Relaxed surfaces of Pd4In3Cu3Ni2 (P-1)

Miller indices refer to the conventional cell with roughly a = 5.4 Å, b = 5.5 Å, c = 6.7 Å, alpha = 86.0°, beta = 87.2°, gamma = 62.4°. A slab's termination, or an adsorbate's site, needn't be the most stable one. Unless it was free, the lattice is the bulk crystal's, which may come from another functional.

A (001) slab (6 Cu, 6 In, 4 Ni and 8 Pd atoms), relaxed in RPBE with the first 8 atoms held:
24
Lattice="5.5053 0 0 2.5752 4.9398 0 0 0 25.7566" pbc="T T F"
Pd 0.343 0.362 11.751
In 3.095 0.362 11.751
Cu 1.63 2.832 11.751
Pd 4.383 2.832 11.751
Ni 5.867 3.784 14.006
Pd 1.837 1.313 14.067
Cu 4.559 1.32 14.052
In 3.123 3.756 14.065
In 2.715 3.43 7.019
Pd 1.47 0.945 7.288
Cu 4.15 1 7.29
Ni 5.438 3.508 7.367
Pd 6.95 4.342 9.435
Ni 2.906 1.912 9.47
In 5.651 1.9 9.46
Cu 4.181 4.331 9.46
Ni 3.244 2.216 16.335
In 5.991 2.259 16.257
Cu 4.557 4.714 16.278
Pd 7.248 4.721 16.268
Pd 0.725 0.692 18.515
Cu 2.03 3.162 18.462
Pd 4.715 3.178 18.477
In 3.463 0.696 18.767

A (001) slab with CO added as an adsorbate (1 C, 6 Cu, 6 In, 4 Ni, 1 O and 8 Pd atoms), relaxed in RPBE with the first 16 atoms held:
26
Lattice="5.5053 0 0 2.5752 4.9398 0 0 0 25.7566" pbc="T T F"
In 3.463 0.696 5.74
Pd 0.725 0.692 5.991
Cu 2.03 3.162 6.045
Pd 4.715 3.178 6.029
Ni 3.244 2.216 8.172
In 5.991 2.259 8.25
Cu 4.557 4.714 8.229
Pd 7.248 4.721 8.239
Pd 1.837 1.313 10.44
In 3.123 3.756 10.441
Cu 4.559 1.32 10.455
Ni 5.867 3.784 10.501
Pd 0.343 0.362 12.756
In 3.095 0.362 12.756
Cu 1.63 2.832 12.756
Pd 4.383 2.832 12.756
Ni 2.934 1.921 15.018
In 5.67 1.934 15.046
Cu 4.226 4.345 15.053
Pd 6.954 4.361 15.064
Pd 1.524 1.004 17.201
Cu 4.184 1.02 17.187
In 2.802 3.48 17.36
Ni 5.558 3.576 17.356
C 5.547 3.245 19.089
O 5.535 3.068 20.237
